Relaxed crystal structures

YCuP2 (P4/nmm), relaxed in r2SCAN:
{"group": "P4/nmm", "origin": 2, "cell": {"a": 3.719, "c": 9.759}, "sites": [["Y", "2c", 0.25, 0.25, 0.2692], ["Cu", "2a", 0.75, 0.25, 0], ["P", "2b", 0.75, 0.25, 0.5], ["P", "2c", 0.25, 0.25, 0.848]]}

YNi5P3 (Cmcm), relaxed in r2SCAN:
{"group": "Cmcm", "cell": {"a": 3.544, "b": 11.534, "c": 11.329}, "sites": [["Y", "4c", 0, 0.8401, 0.25], ["Ni", "4a", 0, 0, 0], ["Ni", "8f", 0, 0.5492, 0.1453], ["Ni", "8f", 0, 0.2005, 0.0727], ["P", "8f", 0, 0.3819, 0.042], ["P", "4c", 0, 0.118, 0.25]]}

YNi4CuP3 (Cmcm), relaxed in r2SCAN:
{"group": "Cmcm", "cell": {"a": 3.629, "b": 11.713, "c": 11.098}, "sites": [["Y", "4c", 0, 0.8323, 0.25], ["Cu", "4a", 0, 0, 0], ["Ni", "8f", 0, 0.5486, 0.1429], ["Ni", "8f", 0, 0.196, 0.0683], ["P", "8f", 0, 0.3767, 0.0455], ["P", "4c", 0, 0.1135, 0.25]]}

YNi4PdP3 (Cmcm), relaxed in r2SCAN:
{"group": "Cmcm", "cell": {"a": 3.689, "b": 11.909, "c": 11.226}, "sites": [["Y", "4c", 0, 0.839, 0.25], ["Pd", "4a", 0, 0, 0], ["Ni", "8f", 0, 0.5574, 0.1452], ["Ni", "8f", 0, 0.2033, 0.073], ["P", "8f", 0, 0.3776, 0.0458], ["P", "4c", 0, 0.1187, 0.25]]}

YRu3P2 (P6/mmm), relaxed in r2SCAN:
{"group": "P6/mmm", "cell": {"a": 5.545, "c": 3.487}, "sites": [["Y", "1a", 0, 0, 0], ["P", "2c", "1/3", "2/3", 0], ["Ru", "3g", 0.5, 0, 0.5]]}

YCo5P3 (Cmcm), relaxed in r2SCAN:
{"group": "Cmcm", "cell": {"a": 3.559, "b": 11.357, "c": 11.197}, "sites": [["Y", "4c", 0, 0.8395, 0.25], ["Co", "4a", 0, 0, 0], ["Co", "8f", 0, 0.5496, 0.1478], ["Co", "8f", 0, 0.1985, 0.0698], ["P", "8f", 0, 0.3821, 0.039], ["P", "4c", 0, 0.1205, 0.25]]}
